Relaxed structures: P-421m BaSe3(101) on Fm-3m BaF2(111)

1 cell of BaSe3(101) on 4 of BaF2(111), with [010] along [1-21]; the film is strained by +3.2% and +3.1% in the plane and −1.8% along its normal. The learned potential PET-MAD placed the film on the substrate, for up to three pairs of terminations. DFT then relaxed up to 6 Å on each side of the interface, with the rest of the substrate held and the rest of the film rigid, and the same atoms of each slab alone.

The interface (38 Ba, 48 F and 42 Se atoms), relaxed in r2SCAN+rVV10:
128
Lattice="0 7.5386 0 -8.7048 0 0 0 0 60.48" pbc="T T F"
F -6.528 3.768 7.272
F -2.176 3.768 7.272
F -4.352 7.537 7.272
F 0 7.537 7.272
Ba -6.532 1.251 8.097
Ba -2.179 1.251 8.097
Ba -4.355 5.02 8.097
Ba -0.003 5.02 8.097
F -4.353 2.509 9.005
F -0.001 2.509 9.005
F -6.529 6.278 9.005
F -2.177 6.278 9.005
F -6.528 1.258 10.741
F -2.175 1.258 10.741
F -4.352 5.028 10.741
F 0.001 5.028 10.741
Ba -4.357 2.512 11.651
Ba -0.004 2.512 11.651
Ba -6.533 6.282 11.651
Ba -2.181 6.282 11.651
F -4.352 0 12.552
F 0 0 12.552
F -6.529 3.769 12.552
F -2.176 3.769 12.552
F -4.352 2.513 14.329
F 0 2.513 14.329
F -6.529 6.282 14.329
F -2.176 6.282 14.329
Ba -4.352 0 15.217
Ba 0 0 15.217
Ba -6.529 3.769 15.217
Ba -2.176 3.769 15.217
F -6.529 1.256 16.106
F -2.176 1.256 16.106
F -4.352 5.026 16.106
F 0 5.026 16.106
F -4.352 0 17.883
F 0 0 17.883
F -6.529 3.769 17.883
F -2.176 3.769 17.883
Ba -6.529 1.256 18.771
Ba -2.176 1.256 18.771
Ba -4.352 5.026 18.771
Ba 0 5.026 18.771
F -4.352 2.513 19.659
F 0 2.513 19.659
F -6.529 6.282 19.659
F -2.176 6.282 19.659
F -6.529 1.256 21.436
F -2.176 1.256 21.436
F -4.352 5.026 21.436
F 0 5.026 21.436
Ba -4.339 2.5 22.324
Ba -0.005 2.525 22.315
Ba -6.525 6.288 22.343
Ba -2.184 6.285 22.332
F -0.006 0.028 23.238
F -6.515 3.754 23.213
F -2.176 3.783 23.258
F -4.355 7.524 23.273
F -4.295 2.471 24.962
F -0.015 2.564 24.972
F -6.62 6.268 24.992
F -2.108 6.307 24.977
Ba -6.457 3.706 25.81
Ba -0.026 0.071 25.852
Ba -2.198 3.819 25.895
Ba -4.356 7.536 25.956
F -4.388 5.013 26.391
F -6.559 1.238 26.626
F -2.134 1.365 26.741
F -8.538 4.956 26.959
Se -2.417 6.658 28.653
Ba -8.223 5.265 29.404
Se -7.641 1.499 29.63
Se -4.964 3.807 29.743
Se -5.898 7.506 30.086
Se -3.093 5.171 30.386
Ba -2.938 1.428 30.898
Se -8.42 2.729 31.523
Se -0.399 6.651 32.202
Ba -5.949 5.158 32.712
Se -5.612 1.365 33.372
Se -2.832 3.725 33.514
Se -3.724 7.506 33.789
Se -0.948 5.139 33.947
Ba -0.529 1.396 34.565
Se -6.154 2.814 35.196
Se -6.901 6.575 35.715
Ba -3.802 5.146 36.362
Se -3.372 1.341 36.989
Se -0.632 3.712 37.097
Se -1.484 7.469 37.43
Se -7.469 5.139 37.541
Ba -7.05 1.396 38.16
Se -3.971 2.814 38.791
Se -4.717 6.575 39.31
Ba -1.618 5.146 39.957
Se -1.189 1.341 40.584
Se -7.154 3.712 40.692
Se -8.005 7.469 41.024
Se -5.285 5.139 41.136
Ba -4.866 1.396 41.754
Se -1.787 2.814 42.386
Se -2.533 6.575 42.905
Ba -8.139 5.146 43.552
Se -7.71 1.341 44.179
Se -4.97 3.712 44.287
Se -5.822 7.469 44.619
Se -3.102 5.139 44.731
Ba -2.683 1.396 45.349
Se -8.308 2.814 45.981
Se -0.35 6.575 46.499
Ba -5.956 5.146 47.147
Se -5.526 1.341 47.773
Se -2.786 3.712 47.882
Se -3.645 7.473 48.209
Se -0.89 5.102 48.297
Ba -0.541 1.377 48.927
Se -6.112 2.85 49.525
Se -6.767 6.548 50.121
Ba -3.514 5.093 50.837
Se -3.436 1.478 51.351
Se -0.558 3.675 51.533
Se -1.547 0.09 51.882
Se -7.49 5.19 51.948
Ba -6.972 1.483 52.278
Se -4.128 2.777 53.207

The strained slab of P-421m BaSe3(101) alone (14 Ba and 42 Se atoms), relaxed in r2SCAN+rVV10:
56
Lattice="0 7.5386 0 -8.7048 0 0 0 0 38.4" pbc="T T F"
Se -2.344 6.594 6.87
Ba -8.198 5.302 7.736
Se -7.716 1.448 8.075
Se -4.899 3.883 8.171
Se -5.915 7.515 8.503
Se -3.028 5.282 8.723
Ba -2.922 1.377 9.209
Se -8.412 2.814 9.899
Se -0.362 6.653 10.524
Ba -5.933 5.179 11.09
Se -5.592 1.387 11.726
Se -2.812 3.756 11.848
Se -3.699 7.533 12.142
Se -0.933 5.165 12.293
Ba -0.514 1.421 12.911
Se -6.139 2.84 13.542
Se -6.886 6.601 14.061
Ba -3.787 5.171 14.708
Se -3.357 1.366 15.335
Se -0.618 3.738 15.443
Se -1.469 7.495 15.775
Se -7.454 5.165 15.887
Ba -7.035 1.421 16.505
Se -3.956 2.84 17.137
Se -4.702 6.601 17.656
Ba -1.603 5.171 18.303
Se -1.174 1.366 18.93
Se -7.139 3.738 19.038
Se -7.99 7.495 19.37
Se -5.271 5.165 19.482
Ba -4.851 1.421 20.1
Se -1.772 2.84 20.732
Se -2.518 6.601 21.251
Ba -8.124 5.171 21.898
Se -7.695 1.366 22.524
Se -4.955 3.738 22.633
Se -5.807 7.495 22.965
Se -3.087 5.165 23.077
Ba -2.668 1.421 23.695
Se -8.293 2.84 24.326
Se -0.335 6.601 24.845
Ba -5.941 5.171 25.492
Se -5.511 1.366 26.119
Se -2.772 3.738 26.227
Se -0.875 5.127 26.643
Se -3.631 7.499 26.555
Ba -0.527 1.403 27.273
Se -6.097 2.875 27.871
Se -6.752 6.574 28.467
Ba -3.499 5.118 29.183
Se -3.421 1.504 29.697
Se -0.543 3.7 29.878
Se -1.532 0.116 30.228
Se -7.475 5.216 30.294
Ba -6.957 1.509 30.624
Se -4.114 2.803 31.553
